Relaxed structures: R-3m NaHoS2(10-14) on Pnma Sb2S3(100)

4 cells of NaHoS2(10-14) on 3 of Sb2S3(100), with [04-4-1] along [001]; the film is strained by +3.0% and +0.1% in the plane and −0.4% along its normal. The learned potential PET-MAD placed the film on the substrate, for up to three pairs of terminations. DFT then relaxed up to 6 Å on each side of the interface, with the rest of the substrate held and the rest of the film rigid, and the same atoms of each slab alone.

The interface (28 Ho, 28 Na, 128 S and 48 Sb atoms), relaxed in r2SCAN+rVV10:
232
Lattice="0 11.2201 0 -11.5166 0 0 0 0 56" pbc="T T F"
S -10.566 2.081 7.316
S -6.727 2.081 7.316
S -2.888 2.081 7.316
Sb -8.645 0.428 8.005
Sb -4.806 0.428 8.005
Sb -0.967 0.428 8.005
S -8.645 4.945 8.056
S -4.807 4.945 8.056
S -0.968 4.945 8.056
S -10.561 9.772 9.132
S -6.722 9.772 9.132
S -2.883 9.772 9.132
Sb -10.565 3.829 9.244
Sb -6.726 3.829 9.244
Sb -2.887 3.829 9.244
Sb -8.642 7.598 9.993
Sb -4.803 7.598 9.993
Sb -0.964 7.598 9.993
S -8.642 1.307 10.276
S -4.803 1.307 10.276
S -0.964 1.307 10.276
S -10.562 6.249 11.027
S -6.724 6.249 11.027
S -2.885 6.249 11.027
Sb -10.568 10.801 11.368
Sb -6.729 10.801 11.368
Sb -2.89 10.801 11.368
S -8.643 9.023 12.044
S -4.805 9.023 12.044
S -0.966 9.023 12.044
S -10.557 3.47 13.046
S -6.718 3.47 13.046
S -2.879 3.47 13.046
Sb -8.637 5.224 13.698
Sb -4.799 5.224 13.698
Sb -0.96 5.224 13.698
S -8.637 0.681 13.97
S -4.799 0.681 13.97
S -0.96 0.681 13.97
S -10.557 6.979 14.819
S -6.718 6.979 14.819
S -2.879 6.979 14.819
Sb -10.557 1.948 15.063
Sb -6.718 1.948 15.063
Sb -2.879 1.948 15.063
Sb -8.637 9.272 15.719
Sb -4.799 9.272 15.719
Sb -0.96 9.272 15.719
S -8.637 4.241 15.964
S -4.799 4.241 15.964
S -0.96 4.241 15.964
S -10.557 10.539 16.813
S -6.718 10.539 16.813
S -2.879 10.539 16.813
Sb -10.557 5.997 17.084
Sb -6.718 5.997 17.084
Sb -2.879 5.997 17.084
S -8.637 7.751 17.737
S -4.799 7.751 17.737
S -0.96 7.751 17.737
S -10.557 2.14 18.768
S -6.718 2.14 18.768
S -2.879 2.14 18.768
Sb -8.637 0.387 19.42
Sb -4.799 0.387 19.42
Sb -0.96 0.387 19.42
S -8.637 4.929 19.692
S -4.799 4.929 19.692
S -0.96 4.929 19.692
S -10.557 9.851 20.54
S -6.718 9.851 20.54
S -2.879 9.851 20.54
Sb -10.557 3.662 20.785
Sb -6.718 3.662 20.785
Sb -2.879 3.662 20.785
Sb -8.637 7.558 21.441
Sb -4.799 7.558 21.441
Sb -0.96 7.558 21.441
S -8.637 1.369 21.686
S -4.799 1.369 21.686
S -0.96 1.369 21.686
S -10.557 6.291 22.534
S -6.718 6.291 22.534
S -2.879 6.291 22.534
Sb -10.557 10.834 22.806
Sb -6.718 10.834 22.806
Sb -2.879 10.834 22.806
S -8.637 9.08 23.458
S -4.799 9.08 23.458
S -0.96 9.08 23.458
S -6.655 3.425 24.416
S -10.576 3.44 24.463
S -2.854 3.446 24.516
Sb -8.643 5.208 25.107
Sb -4.759 5.188 25.092
Sb -0.923 5.336 25.203
S -4.725 0.646 25.438
S -8.627 0.719 25.428
S -0.977 0.636 25.525
S -6.741 6.979 26.2
S -10.484 6.908 26.258
S -2.845 6.904 26.27
Sb -6.681 1.985 26.467
Sb -2.891 2.003 26.541
Sb -10.438 2.117 26.543
Sb -0.929 9.689 27.09
Sb -4.755 9.421 27.172
Sb -8.642 9.469 27.15
S -8.575 4.088 27.312
S -4.86 4.217 27.376
S -0.913 4.204 27.399
S -6.681 10.616 28.295
Sb -6.601 6.062 28.437
S -2.843 10.535 28.44
S -10.556 10.618 28.416
Sb -2.785 5.924 28.545
Sb -10.438 6.063 28.631
S -4.745 7.716 29.104
S -8.635 7.893 29.118
S -0.914 7.509 29.218
S -0.874 3.82 31.454
S -3.717 0.956 31.639
Na -0.711 0.881 31.698
Na -3.596 9.307 31.68
S -9.141 0.736 31.805
Na -9.38 3.621 31.781
S -6.283 3.562 31.792
S -9.529 6.448 31.77
Ho -9.246 9.195 31.823
S -6.575 9.345 31.836
Ho -6.383 0.757 31.901
Ho -3.524 3.584 31.926
S -3.451 6.336 31.89
Na -6.456 6.524 31.912
Ho -0.691 6.484 31.905
S -0.493 9.244 31.932
Ho -9.273 0.812 34.538
Na -3.489 0.794 34.519
S -6.499 0.913 34.521
Ho -6.407 3.639 34.542
Na -0.605 3.631 34.499
S -3.617 3.691 34.528
S -9.372 9.303 34.505
S -0.496 0.774 34.632
S -9.142 3.542 34.631
Na -9.286 6.422 34.583
Ho -3.515 6.459 34.582
S -0.767 6.511 34.551
Na -6.384 9.237 34.59
S -3.38 9.164 34.641
Ho -0.619 9.264 34.569
S -6.266 6.348 34.662
S -9.306 0.869 37.287
S -6.427 3.674 37.287
S -3.548 6.479 37.287
S -0.668 9.284 37.287
S -3.342 0.709 37.423
Na -6.323 0.789 37.355
Ho -0.563 0.79 37.355
S -0.462 3.514 37.423
Ho -9.201 3.595 37.355
Na -3.444 3.595 37.355
S -9.1 6.319 37.423
Ho -6.322 6.4 37.355
Na -0.564 6.4 37.355
S -6.221 9.124 37.423
Na -9.202 9.205 37.355
Ho -3.443 9.205 37.355
Na -9.164 0.753 40.142
Ho -3.405 0.753 40.142
S -0.631 0.833 40.074
S -9.268 3.638 40.074
Na -6.285 3.558 40.142
Ho -0.525 3.558 40.142
Ho -9.163 6.363 40.142
S -6.389 6.443 40.074
Na -3.406 6.363 40.142
Ho -6.284 9.168 40.142
S -3.51 9.248 40.074
Na -0.527 9.168 40.142
S -6.183 0.672 40.21
S -3.304 3.477 40.21
S -0.425 6.282 40.21
S -9.062 9.087 40.21
Ho -6.246 0.717 42.929
Na -0.489 0.716 42.928
S -3.472 0.796 42.861
Na -9.126 3.521 42.928
Ho -3.367 3.522 42.929
S -0.593 3.601 42.861
Na -6.247 6.326 42.928
Ho -0.488 6.327 42.929
S -9.23 6.406 42.861
Ho -9.125 9.132 42.929
Na -3.368 9.131 42.928
S -6.351 9.211 42.861
S -9.024 0.635 42.996
S -6.145 3.44 42.996
S -3.266 6.245 42.996
S -0.387 9.05 42.996
S -0.336 0.632 45.745
S -6.31 0.757 45.67
S -8.973 3.437 45.745
S -3.431 3.562 45.67
S -6.094 6.242 45.745
S -0.552 6.367 45.67
S -3.215 9.047 45.745
S -9.189 9.172 45.67
Ho -9.062 0.677 45.755
Na -3.335 0.708 45.76
Ho -6.183 3.482 45.755
Na -0.456 3.513 45.76
Na -9.093 6.318 45.76
Ho -3.304 6.287 45.755
Na -6.214 9.123 45.76
Ho -0.425 9.092 45.755
Ho -0.476 0.756 48.377
Ho -9.114 3.562 48.377
Ho -6.235 6.367 48.377
Ho -3.356 9.172 48.377
Na -6.133 0.661 48.546
S -9.205 0.794 48.476
Na -3.254 3.466 48.546
S -6.326 3.599 48.476
Na -0.375 6.271 48.546
S -3.447 6.404 48.476
Na -9.012 9.076 48.546
S -0.567 9.209 48.476
S -3.15 0.604 48.653
S -0.271 3.409 48.653
S -8.908 6.214 48.653
S -6.029 9.019 48.653

The strained slab of R-3m NaHoS2(10-14) alone (28 Ho, 28 Na and 56 S atoms), relaxed in r2SCAN+rVV10:
112
Lattice="0 11.2201 0 -11.5166 0 0 0 0 30.24" pbc="T T F"
S -3.684 0.935 6.643
S -0.805 3.741 6.643
S -9.442 6.546 6.643
S -6.564 9.351 6.644
Na -0.704 0.864 6.731
Na -9.343 3.669 6.73
Na -6.462 6.472 6.734
Na -3.583 9.279 6.731
S -9.127 0.725 6.817
S -6.248 3.53 6.818
S -3.369 6.335 6.818
S -0.49 9.14 6.817
Ho -6.35 0.776 6.926
Ho -3.471 3.581 6.926
Ho -0.592 6.386 6.927
Ho -9.23 9.191 6.926
Ho -9.267 0.841 9.526
Na -3.476 0.806 9.512
S -6.487 0.893 9.529
Ho -6.387 3.646 9.527
Na -0.598 3.611 9.513
S -3.607 3.699 9.529
Na -9.23 6.416 9.511
Ho -3.508 6.451 9.527
S -0.728 6.503 9.529
Na -6.356 9.221 9.513
S -9.366 9.309 9.529
Ho -0.629 9.256 9.527
S -0.491 0.749 9.61
S -9.128 3.554 9.61
S -6.249 6.359 9.61
S -3.37 9.164 9.61
Na -6.321 0.797 12.334
Ho -0.561 0.798 12.334
S -9.304 0.877 12.266
Ho -9.199 3.603 12.334
Na -3.441 3.602 12.334
S -6.425 3.682 12.266
Ho -6.319 6.408 12.334
Na -0.562 6.407 12.334
S -3.545 6.487 12.266
Na -9.2 9.212 12.334
Ho -3.44 9.213 12.334
S -0.666 9.292 12.266
S -3.339 0.717 12.402
S -0.46 3.522 12.402
S -9.098 6.327 12.402
S -6.219 9.132 12.402
Na -9.162 0.76 15.121
Ho -3.403 0.761 15.121
S -0.628 0.84 15.053
S -9.266 3.645 15.053
Na -6.283 3.565 15.121
Ho -0.523 3.566 15.121
Ho -9.161 6.371 15.121
Na -3.404 6.37 15.121
S -6.387 6.45 15.053
Ho -6.282 9.176 15.121
Na -0.524 9.175 15.121
S -3.508 9.255 15.053
S -6.181 0.68 15.189
S -3.302 3.485 15.189
S -0.422 6.29 15.189
S -9.06 9.095 15.189
S -3.47 0.803 17.84
S -0.591 3.608 17.84
S -9.228 6.413 17.84
S -6.349 9.218 17.84
Ho -6.244 0.724 17.908
Na -0.487 0.723 17.908
Na -9.124 3.528 17.908
Ho -3.365 3.529 17.908
Na -6.245 6.333 17.908
Ho -0.485 6.334 17.908
Ho -9.123 9.139 17.908
Na -3.366 9.138 17.908
S -9.022 0.643 17.975
S -6.143 3.448 17.975
S -3.264 6.253 17.975
S -0.385 9.058 17.975
S -6.308 0.764 20.649
S -3.429 3.569 20.649
S -0.549 6.374 20.649
S -9.187 9.179 20.649
S -0.333 0.639 20.725
Ho -9.06 0.684 20.734
Na -3.332 0.716 20.739
S -8.971 3.445 20.725
Ho -6.181 3.49 20.734
Na -0.453 3.521 20.739
S -6.092 6.25 20.725
Na -9.091 6.326 20.739
Ho -3.302 6.295 20.734
Na -6.212 9.131 20.739
S -3.213 9.055 20.725
Ho -0.423 9.1 20.734
Ho -0.474 0.764 23.356
Ho -9.112 3.569 23.356
Ho -6.233 6.374 23.356
Ho -3.353 9.179 23.356
Na -6.131 0.668 23.526
S -9.203 0.801 23.455
Na -3.252 3.473 23.526
S -6.323 3.607 23.455
Na -0.373 6.278 23.526
S -3.444 6.412 23.455
Na -9.01 9.083 23.526
S -0.565 9.216 23.455
S -3.148 0.612 23.632
S -0.269 3.417 23.632
S -8.906 6.222 23.632
S -6.027 9.027 23.632
